Relaxed structures: amorphous H49C40B11 at 1.324 g/cm³

A learned potential made each cell by melting and quenching, and DFT then relaxed it at 0 K.

A cell of the glass, at a fixed density (B17C61H75), relaxed in r2SCAN+rVV10:
153
Lattice="10.7555 0 0 0 10.7555 0 0 0 10.7555" pbc="T T T"
C 6.428 9.862 0.069
H 2.66 3.01 0.178
H 3.852 9.812 0.249
H 3.152 1.308 0.316
H 10.164 1.86 0.363
H 7.663 4.832 0.527
H 1.465 1.784 0.592
H 8.471 10.018 0.709
C 9.498 2.625 0.784
H 4.909 3.042 0.835
H 10.083 3.553 0.773
H 4.829 7.108 0.794
H 0.071 8.604 0.785
C 1.095 8.996 0.821
C 4.641 6.048 1.008
H 1.033 10.049 1.118
C 5.762 9.653 1.21
C 4.256 9.67 1.258
C 3.25 5.765 1.517
B 1.963 6.597 1.513
H 10.452 6.237 1.717
H 7.633 0.909 1.808
C 0.699 5.82 1.837
C 1.974 8.187 1.777
H 3.944 10.591 1.798
H 6.902 7.018 1.877
B 3.431 8.644 2.122
H 6.293 9.489 2.146
C 9.28 2.198 2.227
C 5.475 5.543 2.19
C 8.345 1.283 2.54
C 3.309 4.755 2.463
H 3.67 2.006 2.559
C 6.586 6.22 2.552
C 0.828 4.798 2.74
H 1.447 8.166 2.752
C 4.687 4.548 2.918
H 5.789 0.766 3.004
C 2.131 4.249 3.139
H 9.559 5.024 3.288
B 10.082 2.819 3.405
H 7.878 8.893 3.403
C 4.178 2.043 3.519
H 8.412 6.248 3.549
C 3.97 8.186 3.529
H 8.235 0.914 3.556
C 10.396 4.39 3.58
H 5.053 8.211 3.658
C 7.352 6.114 3.814
C 5.172 0.975 3.883
B 4.979 3.504 3.943
H 3.591 7.21 3.852
H 7.163 3.075 4.032
H 10.346 0.047 4.053
H 4.666 0.036 4.153
H 3.548 8.914 4.237
C 2.255 3.423 4.252
H 7.241 5.134 4.277
C 7.549 8.765 4.438
C 3.534 2.819 4.573
H 6.723 9.463 4.627
C 10.586 2.107 4.686
C 6.295 2.998 4.698
B 7.178 7.304 4.85
H 1.088 0.374 4.871
C 0.018 0.615 4.897
C 6.021 1.524 5.026
H 0.842 5.493 5.025
B 0.924 3.218 5.114
C 0.169 4.621 5.064
H 8.352 9.135 5.092
H 6.929 0.935 5.182
H 9.688 2.43 5.261
H 1.406 8.811 5.319
H 9.359 6.731 5.464
H 3.674 2.457 5.592
H 6.544 3.546 5.616
H 5.382 5.452 5.61
H 3.46 9.725 5.933
H 5.457 1.453 5.958
C 10.161 0.012 6.167
C 10.009 4.847 6.21
H 4.607 6.875 6.215
C 6.806 6.93 6.345
C 5.447 6.189 6.421
C 9.344 6.162 6.401
C 1.471 8.965 6.416
H 2.386 0.199 6.492
H 8.769 1.551 6.487
H 1.375 2.915 6.467
H 7.592 4.949 6.688
B 10.744 9.434 6.739
C 2.671 9.914 6.69
C 9.114 0.564 6.838
H 1.679 7.969 6.816
C 7.882 5.981 6.919
H 6.254 9.968 6.929
H 6.764 7.83 6.973
C 10.01 3.909 7.201
H 3.06 4.475 7.329
H 8.712 8.827 7.34
B 0.509 3.114 7.401
B 10.007 7.035 7.578
C 9.744 8.563 7.612
C 6.648 10.64 7.691
B 5.093 5.455 7.755
H 4.859 8.197 7.84
B 8.149 0.123 7.996
C 3.906 4.461 8.015
H 7.868 6.046 8.013
B 3.609 9.876 7.979
H 0.89 0.3 8.115
H 9.357 4.051 8.061
H 2.536 7.029 8.101
C 4.297 0.524 8.312
C 5.742 0.68 8.352
H 0.842 5.704 8.437
C 4.288 3.148 8.532
B 3.496 1.797 8.566
C 4.121 8.458 8.618
H 9.934 8.936 8.634
C 1.058 2.875 8.831
C 0.056 6.392 8.754
C 3.248 7.184 8.912
C 1.337 0.427 9.099
H 1.525 3.847 9.074
B 3.978 5.74 9.148
C 2.034 1.769 9.227
C 6.32 1.786 9.198
C 5.58 3.071 9.232
C 5.695 5.773 9.215
H 2.029 10.35 9.287
H 10.143 5.779 9.374
H 6.212 6.707 9.429
H 0.484 7.142 9.421
H 0.182 2.848 9.494
B 6.421 4.39 9.52
H 4.742 8.635 9.497
C 8.346 0.344 9.558
H 0.54 0.327 9.843
H 9.39 0.543 9.802
C 7.553 1.644 9.812
H 8.571 4.793 9.83
H 2.629 7.394 9.794
H 5.81 10.029 9.958
H 8.217 8.976 10.075
C 7.74 4.274 10.333
C 4.768 5.23 10.456
C 7.898 9.924 10.534
B 8.223 2.792 10.601
B 4.955 3.683 10.6
H 1.484 8.971 10.558
C 2.354 1.975 10.733

A cell of the glass, at a fixed density (B16C61H74), relaxed in r2SCAN+rVV10:
151
Lattice="10.7126 0 0 0 10.7126 0 0 0 10.7126" pbc="T T T"
H 6.632 5.808 0.13
H 9.631 5.272 0.17
H 8.571 0.253 0.287
H 10.674 6.814 0.279
H 2.916 9.758 0.637
H 0.931 10.376 0.553
H 4.107 5.595 0.682
C 7.47 2.628 0.784
C 0.222 9.565 0.754
C 6.927 3.859 0.996
B 1.193 3.188 1.077
H 1.441 6.294 1.11
C 0.558 6.948 1.168
H 0.069 2.876 1.35
H 7.409 7.578 1.317
B 4.72 0.165 1.41
H 10.211 10.036 1.437
H 3.351 2.983 1.541
B 0.941 8.381 1.518
H 7.492 9.324 1.506
C 3.506 9.949 1.535
H 7.628 1.975 1.636
C 4.036 5.905 1.729
H 4.224 6.985 1.735
H 8.632 5.69 1.781
C 2.378 2.804 2.01
C 7.718 8.375 2.002
H 9.82 4.496 2.079
H 3.017 5.735 2.08
H 8.803 8.309 2.115
H 2.342 1.767 2.356
H 6.633 0.277 2.518
B 6.598 4.259 2.545
C 9.423 5.437 2.5
H 6.278 5.607 2.502
B 10.603 6.454 2.508
B 5.047 5.151 2.619
C 5.582 0.545 2.667
C 1.939 8.484 2.734
C 3.091 9.322 2.67
H 5.588 1.635 2.789
H 2.311 3.433 2.908
H 9.001 2.573 3.095
H 5.937 8.341 3.237
H 4.255 3.256 3.302
C 7.022 8.269 3.351
C 5.036 3.974 3.521
H 5.265 0.108 3.619
H 3.683 9.436 3.577
H 0.97 0.517 3.723
C 7.644 4.172 3.826
C 8.826 5.117 3.813
C 0.515 6.839 3.832
H 7.259 7.322 3.85
C 1.717 7.665 3.847
H 7.524 1.97 3.896
C 8.289 2.751 3.905
H 7.335 9.074 4.023
H 3.195 1.073 4.336
H 0.865 2.181 4.285
C 1.036 1.151 4.617
H 8.833 2.683 4.85
C 5.501 3.999 4.909
H 4.813 7.29 4.888
C 9.441 5.501 4.975
C 10.708 6.23 4.983
C 6.804 4.276 5.088
B 2.626 7.511 5.101
C 2.479 1.026 5.167
H 0.235 9.411 5.442
H 4.417 8.861 5.492
C 10.661 0.75 5.572
C 4.106 7.808 5.552
H 2.609 10.709 5.559
H 3.608 4.168 5.891
C 10.354 10.205 5.914
H 10.11 1.565 6.041
C 4.617 3.78 6.095
C 0.696 6.271 6.247
H 9.074 7.746 6.182
C 7.384 4.578 6.348
B 8.781 5.086 6.308
C 1.975 6.792 6.276
H 6.562 8.196 6.25
B 2.966 1.932 6.355
C 4.479 2.266 6.475
C 5.577 1.516 6.797
H 6.54 2.024 6.78
H 8.013 0.941 6.88
B 9.234 9.745 6.909
H 4.867 6.353 6.952
C 4.212 7.261 7.024
C 5.584 0.114 7.097
H 4.604 10.339 7.103
C 8.003 10.601 7.142
C 9.069 8.208 7.182
H 0.975 2.318 7.285
C 6.572 8.476 7.317
C 6.717 10.02 7.284
C 2.026 2.584 7.43
H 2.08 3.678 7.352
C 2.84 6.755 7.419
B 5.17 4.364 7.482
C 6.685 4.69 7.609
B 0.118 5.807 7.576
C 9.405 5.26 7.66
H 9.968 7.805 7.66
H 1.333 10.68 7.737
B 7.894 6.087 7.935
C 7.812 7.716 7.921
B 5.213 8.008 7.978
H 1.13 8.933 7.97
H 9.733 1.466 8.152
H 4.413 4.394 8.402
C 1.065 9.917 8.46
C 2.426 6.199 8.616
C 2.478 2.167 8.839
C 1.075 5.733 8.763
B 9.449 0.554 8.876
H 2.688 1.096 8.86
C 8.856 4.885 8.918
H 7.877 8.019 8.98
H 3.421 2.652 9.099
B 7.358 4.709 9.064
C 10.435 10.111 9.069
H 1.823 9.873 9.258
H 7.871 2.708 9.364
H 0.407 2.306 9.484
H 3.117 6.136 9.454
C 5.006 8.127 9.52
C 0.606 4.839 9.724
H 10.588 8.156 9.828
H 3.974 8.351 9.811
H 4.328 0.378 9.936
C 1.409 2.472 9.88
H 5.215 7.134 9.945
C 9.86 4.664 10.006
H 5.682 8.83 10.013
C 8.557 0.888 10.108
C 10.195 9.124 10.154
C 7.943 2.086 10.252
H 5.508 4.608 10.298
H 6.035 0.44 10.359
H 9.684 3.644 10.373
H 2.548 4.259 10.372
H 9.132 8.997 10.37
C 1.507 3.943 10.464
C 6.579 4.761 10.5
C 5.032 0.726 10.696
H 1.506 1.726 10.705
H 5.057 1.823 10.675

A cell of the glass, at a fixed density (B17C61H75), relaxed in r2SCAN+rVV10:
153
Lattice="10.7555 0 0 0 10.7555 0 0 0 10.7555" pbc="T T T"
B 10.318 1.427 0.079
H 3.494 7.435 0.083
H 0.895 8.501 0.149
C 5.482 9.728 0.109
H 4.004 4.103 0.244
H 1.546 0.545 0.261
H 5.592 3.345 0.328
C 6.088 6.723 0.33
H 2.246 4.713 0.533
H 7.01 1.503 0.649
C 1.735 2.675 0.58
H 6.987 7.305 0.588
B 7.297 5.394 0.714
H 6.367 9.384 0.671
H 4.684 1.315 0.823
C 4.906 4.028 0.835
C 10.311 6.819 0.807
H 0.127 5.888 0.951
C 0.358 8.106 1.015
H 8.297 8.79 1.145
C 4.364 9.968 1.105
B 5.601 5.369 1.217
C 3.716 7.536 1.159
H 7.853 0.113 1.282
C 9.768 2.225 1.296
C 4.182 0.631 1.508
C 5.084 6.954 1.465
C 7.499 1.114 1.556
C 3.508 8.988 1.575
H 10.422 2.979 1.73
H 2.95 6.938 1.661
B 9.031 6.938 1.742
H 4.635 3.536 1.776
H 10.288 10.311 1.752
B 10.231 9.113 1.909
C 8.633 2.018 1.996
C 2.174 2.479 2.013
H 8.802 4.789 2.015
C 8.184 5.691 1.973
B 2.85 1.046 2.143
C 8.77 8.437 2.092
H 2.739 3.354 2.348
C 2.297 9.335 2.318
B 1.105 8.287 2.418
C 6.765 5.398 2.496
H 1.271 2.441 2.634
C 6.523 1.078 2.699
C 2.044 10.647 2.668
B 5.514 6.341 2.761
B 5.101 0.465 2.854
H 6.708 4.439 3.02
H 1.074 0.078 3.125
H 1.21 7.318 3.135
H 6.851 8.388 3.09
H 0.13 8.974 3.106
C 7.849 8.842 3.238
H 7.666 9.922 3.242
B 8.295 2.529 3.423
H 1.231 5.101 3.595
C 6.944 1.884 3.741
H 10.29 5.797 3.667
H 3.457 6.325 3.654
C 0.184 4.944 3.832
C 4.499 6.167 3.972
C 10.461 3.77 4.239
H 8.44 4.382 4.277
H 4.545 5.131 4.345
C 4.732 10.725 4.332
H 0.396 2.94 4.4
H 3.739 10.284 4.427
C 9.026 3.459 4.472
C 8.258 8.479 4.626
H 5.447 9.935 4.599
H 8.777 7.525 4.766
H 5.739 7.68 4.993
B 6.261 1.892 5.082
C 4.824 7.098 5.113
H 4.169 1.906 5.235
H 2.092 4.479 5.247
H 1.683 0.534 5.369
C 4.943 1.12 5.394
H 6.931 5.249 5.399
H 7.369 10.141 5.46
H 10.705 0.656 5.614
C 7.902 9.214 5.704
H 3.616 3.827 5.829
B 8.57 3.119 5.936
H 2.206 6.647 5.916
H 0.62 8.997 5.954
C 0.893 0.419 6.124
C 2.59 4.092 6.134
C 7.133 2.533 6.261
C 4.229 7.209 6.311
H 2.092 3.179 6.46
C 7.079 5.4 6.472
H 7.391 1.557 6.74
H 8.121 5.176 6.718
H 6.94 6.46 6.665
C 0.866 9.785 6.667
H 0.241 4.529 6.778
C 2.921 6.563 6.751
H 1.047 1.153 6.922
B 4.899 0.885 6.954
C 6.157 3.167 7.143
H 9.575 7.177 7.072
H 3.656 9.877 7.086
C 9.401 3.189 7.226
C 2.732 5.117 7.212
B 7.969 8.792 7.178
C 6.107 4.569 7.257
C 10.501 3.927 7.535
H 2.517 7.19 7.549
B 5.043 7.748 7.501
C 4.45 10.326 7.698
C 8.937 7.718 7.78
C 5.309 2.196 7.878
C 1.113 9.476 7.938
H 3.157 2.398 8.134
H 8.991 2.638 8.078
C 5.425 9.163 8.096
H 7.051 10.615 8.085
C 5.229 5.185 8.168
C 6.99 9.525 8.191
H 1.065 8.456 8.305
H 8.404 6.996 8.411
C 5.377 6.587 8.548
H 9.597 8.261 8.471
H 5.997 1.749 8.624
C 4.073 2.767 8.607
B 3.996 4.402 8.609
C 2.526 4.826 8.596
H 3.947 10.658 8.623
H 1.361 10.238 8.671
H 9.877 0.52 8.826
C 0.244 3.873 8.86
H 7.375 9.345 9.213
C 1.504 4.166 9.326
H 1.352 1.516 9.557
H 4.024 2.382 9.628
H 10.3 3.48 9.596
B 5.435 8.736 9.624
H 8.405 0.952 9.735
H 6.918 4.105 9.653
H 8.438 5.005 9.66
C 5.652 7.186 9.745
C 9.439 0.608 9.825
H 9.4 10.337 10.228
C 7.726 4.457 10.293
H 9.932 6.748 10.525
H 5.763 10.71 10.466
C 1.135 1.493 10.633
H 8.272 3.592 10.681
C 1.827 3.877 10.735

A cell of the glass, at a fixed density (B17C61H75), relaxed in r2SCAN+rVV10:
153
Lattice="10.7555 0 0 0 10.7555 0 0 0 10.7555" pbc="T T T"
C 6.647 3.654 0.14
C 6.307 0.066 0.204
C 3.01 6.838 0.172
H 9.421 4.149 0.335
C 3.917 0.361 0.432
H 2.364 7.678 0.393
B 8.802 10.186 0.406
H 2.64 3.001 0.476
C 5.976 5.006 0.459
H 0.251 10.602 0.68
H 0.363 2.551 0.871
H 3.787 10.166 0.968
H 7.105 3.256 1.06
B 4.598 5.065 1.212
B 6.812 6.07 1.192
H 8.971 6.556 1.162
H 6.281 7.214 1.245
B 3.474 2.795 1.299
C 3.866 6.447 1.317
C 4.201 1.47 1.394
H 5.118 8.553 1.472
C 6.323 0.341 1.611
C 8.239 6.079 1.823
C 8.389 9.834 1.838
B 5.027 7.422 1.859
C 0.47 2.61 1.958
H 8.598 5.072 2.049
C 5.388 1.353 2.098
H 9.017 1.815 2.131
H 1.464 2.229 2.224
H 0.471 3.683 2.203
C 3.982 3.955 2.17
H 3.181 6.414 2.182
H 8.989 9.138 2.427
C 7.253 10.373 2.385
H 3.108 4.45 2.61
B 10.079 1.85 2.703
H 8.263 6.665 2.748
H 2.526 10.445 2.721
H 0.547 9.312 2.786
H 4.161 9.797 2.821
C 5.782 2.355 3.1
H 10.651 7.697 3.161
H 2.78 8.771 3.214
C 4.931 3.563 3.297
C 3.181 9.785 3.295
H 7.027 10.25 3.441
H 6.529 7.141 3.463
C 5.446 7.258 3.464
C 0.045 8.712 3.548
H 7.54 1.376 3.818
C 6.898 2.24 3.901
H 5.19 8.217 3.929
C 10.182 1.284 4.12
H 1.805 3.142 4.093
B 9.471 9.387 4.082
H 4.278 3.258 4.165
H 9.669 4.201 4.17
B 5.514 4.743 4.161
C 4.836 6.156 4.191
H 7.44 8.38 4.17
H 0.745 8.628 4.389
C 9.524 0.119 4.58
H 3.789 0.493 4.732
C 10.296 4.896 4.715
C 3.293 10.273 4.719
C 7.308 3.212 4.849
H 9.946 5.918 4.798
H 3.225 7.44 4.803
C 8.295 8.606 4.808
C 3.639 6.435 4.859
C 6.711 4.452 5.04
C 1.299 3.142 5.068
B 0.256 1.96 5.217
H 8.607 7.636 5.22
H 2.312 10.396 5.182
C 0.696 4.51 5.261
H 8.187 2.935 5.434
H 3.876 9.604 5.361
C 2.921 5.449 5.467
H 3.384 4.471 5.562
H 1.163 6.549 5.661
H 2.076 3.005 5.823
H 0.879 0.513 5.92
B 7.948 9.652 5.941
C 9.113 10.666 5.939
C 7.152 5.438 6.017
C 1.548 5.578 5.952
H 6.607 6.382 5.987
H 5.827 10.347 5.994
H 1.707 8.579 6.286
H 3.436 1.563 6.375
C 0.313 1.208 6.616
C 6.532 9.803 6.627
H 6.412 1.763 6.77
H 0.26 7.706 6.838
C 8.126 5.315 6.927
C 9.889 0.388 7.006
H 4.63 3.527 6.956
H 8.711 4.412 7.026
C 1.045 8.398 7.142
C 2.977 1.328 7.333
H 4.863 8.5 7.365
C 5.928 8.711 7.422
H 0.568 9.347 7.375
B 1.906 5.449 7.522
H 8.654 8.866 7.517
H 8.381 6.135 7.595
B 1.436 1.315 7.654
B 6.33 2.466 7.739
H 6.544 7.861 7.701
C 4.953 3.161 7.941
H 2.228 4.344 7.857
H 8.5 2.397 8.018
C 6.301 10.085 8.118
H 10.359 4.433 8.196
C 3.623 0.379 8.26
C 1.843 7.927 8.313
C 9.74 10.566 8.281
B 3.844 2.167 8.507
C 2.156 6.597 8.536
C 8.772 9.424 8.464
C 7.611 2.57 8.636
H 4.978 4.014 8.624
B 5.018 10.736 8.754
B 2.36 10.541 8.947
H 10.453 2.897 9.041
C 7.476 9.955 8.99
C 1.133 0.787 9.102
H 6.29 5.463 9.096
H 7.515 1.61 9.195
C 10.387 3.976 9.191
H 9.204 8.721 9.191
C 2.259 9.008 9.263
C 10.571 0.141 9.396
H 3.321 2.436 9.531
H 3.467 5.267 9.629
H 0.56 4.299 9.672
C 2.904 6.196 9.74
H 3.223 8.722 9.711
H 1.432 1.536 9.846
B 7.803 3.579 9.799
H 5.334 6.75 9.908
C 9.168 4.34 10.038
H 9.012 5.428 10.01
C 6.162 6.054 10.007
H 7.089 6.668 10.06
H 1.517 8.971 10.081
C 5.083 0.134 10.277
C 7.507 10.346 10.31
H 5.864 2.934 10.632
H 2.983 0.571 10.674
C 10.22 10.484 10.683

A cell of the glass, at a fixed density (B17C61H75), relaxed in r2SCAN+rVV10:
153
Lattice="10.7555 0 0 0 10.7555 0 0 0 10.7555" pbc="T T T"
C 9.071 7.855 0.142
H 9.689 6.948 0.153
C 2.606 2.702 0.326
H 5.223 4.995 0.338
B 9.199 3.277 0.414
C 8.171 4.476 0.432
C 1.741 7.048 0.375
H 9.728 8.7 0.381
H 3.671 9.871 0.389
H 7.26 9.898 0.428
H 7.145 4.089 0.48
H 1.697 3.16 0.73
C 4.586 4.187 0.724
C 2.491 5.944 0.708
C 4.659 10.22 0.715
H 5.24 3.33 0.911
C 6.845 9.011 0.909
B 7.782 7.798 1.034
C 5.508 9.066 1.11
H 3.13 2.27 1.193
H 1.065 9.18 1.282
H 10.272 0.473 1.362
H 0.034 4.977 1.372
B 1.291 8.014 1.476
H 0.603 1.822 1.582
H 4.995 8.216 1.57
H 8.319 1.789 1.72
C 9.265 2.36 1.7
C 8.446 5.345 1.672
H 6.138 1.853 1.832
B 9.959 5.718 1.833
C 10.424 1.389 1.947
H 6.453 6.286 1.943
C 7.523 6.54 1.936
B 4.448 0.346 2.042
C 3.993 4.64 2.037
C 2.928 5.526 2.049
C 5.195 1.623 2.337
H 8.318 4.661 2.533
H 9.176 3.001 2.587
C 10.423 6.832 2.789
H 3.084 9.512 2.837
H 2.423 0.377 2.871
C 1.106 7.356 2.889
H 5.815 4.437 3.026
C 3.348 10.557 3.026
C 4.772 4.119 3.198
B 2.112 6.146 3.229
H 0.596 4.021 3.298
C 10.594 1.038 3.439
B 7.919 7.085 3.355
H 0.209 0.006 3.542
C 4.845 2.558 3.451
C 9.448 7.151 3.712
H 1.124 8.102 3.691
H 6.047 8.148 3.696
H 9.59 1.003 3.902
H 3.872 2.268 3.867
H 6.914 2.567 4.132
C 1.034 3.473 4.135
H 4.449 4.568 4.143
H 3.617 10.662 4.081
B 0.756 1.974 4.334
H 6.147 6.557 4.342
C 6.717 7.513 4.294
H 4.17 7.789 4.342
C 5.915 2.383 4.547
C 2.131 5.678 4.755
H 5.895 1.376 4.971
C 1.865 4.199 4.966
H 8.178 5.19 5.028
H 2.69 8.384 4.964
H 1.992 0.359 5.109
C 9.824 7.618 5.07
H 1.242 6.182 5.189
H 0.152 7.644 5.206
H 9.502 8.66 5.185
H 5.74 3.112 5.346
C 3.617 7.895 5.29
C 1.516 1.259 5.516
H 9.843 4.795 5.454
B 3.243 6.399 5.651
C 8.935 5.293 5.812
B 6.779 7.94 5.796
H 9.015 1.334 6.044
C 2.568 3.557 6.045
H 0.784 0.819 6.219
C 2.519 2.068 6.249
C 9.183 6.748 6.194
C 4.347 8.889 6.179
C 5.735 8.875 6.475
H 2.504 9.919 6.471
H 8.826 9.456 6.606
C 3.572 9.949 6.648
H 8.575 4.746 6.692
C 7.947 7.481 6.722
C 3.538 4.151 6.812
C 3.889 5.59 6.832
H 4.987 5.728 6.785
H 10.156 2.331 6.916
C 3.561 1.67 7.05
C 9.255 1.724 7.043
C 4.149 0.362 7.178
H 6.441 3.16 7.207
H 8.435 2.388 7.327
H 0.378 6.568 7.254
B 4.339 2.965 7.449
C 10.094 6.839 7.439
C 8.587 8.697 7.406
C 6.234 9.865 7.395
H 7.509 6.872 7.53
C 5.479 0.267 7.689
C 9.918 8.26 7.856
B 7.656 9.77 8.035
B 9.455 0.539 8.06
C 5.767 2.921 8.052
H 9.693 6.139 8.193
B 3.518 6.266 8.241
C 0.014 10.497 8.219
H 1.545 5.296 8.309
C 0.2 9.107 8.288
H 0.919 0.321 8.41
B 6.169 1.457 8.419
H 6.152 5.715 8.664
H 6.031 3.671 8.807
C 8.267 0.083 9.01
H 9.687 3.524 9.008
C 2.175 5.911 8.964
C 4.581 7.098 9.005
B 1.451 8.527 9.005
H 1.838 2.009 9.19
C 5.821 6.623 9.165
H 2.394 9.247 9.175
C 7.319 1.202 9.441
H 7.857 2.136 9.639
H 4.017 3.328 9.587
H 0.346 6.773 9.613
H 4.305 7.981 9.585
H 10.491 2.103 9.738
C 1.395 7.09 9.663
H 3.187 1.064 9.806
H 6.537 7.091 9.834
H 8.728 10.304 9.848
C 10.13 3.118 9.922
H 8.767 8.008 9.854
C 2.279 1.597 10.102
H 0.27 3.728 10.113
B 2.756 5.109 10.192
H 8.226 5.086 10.273
H 6.851 0.941 10.402
H 1.584 0.865 10.526
C 3.523 3.779 10.451
H 5.124 0.01 10.65
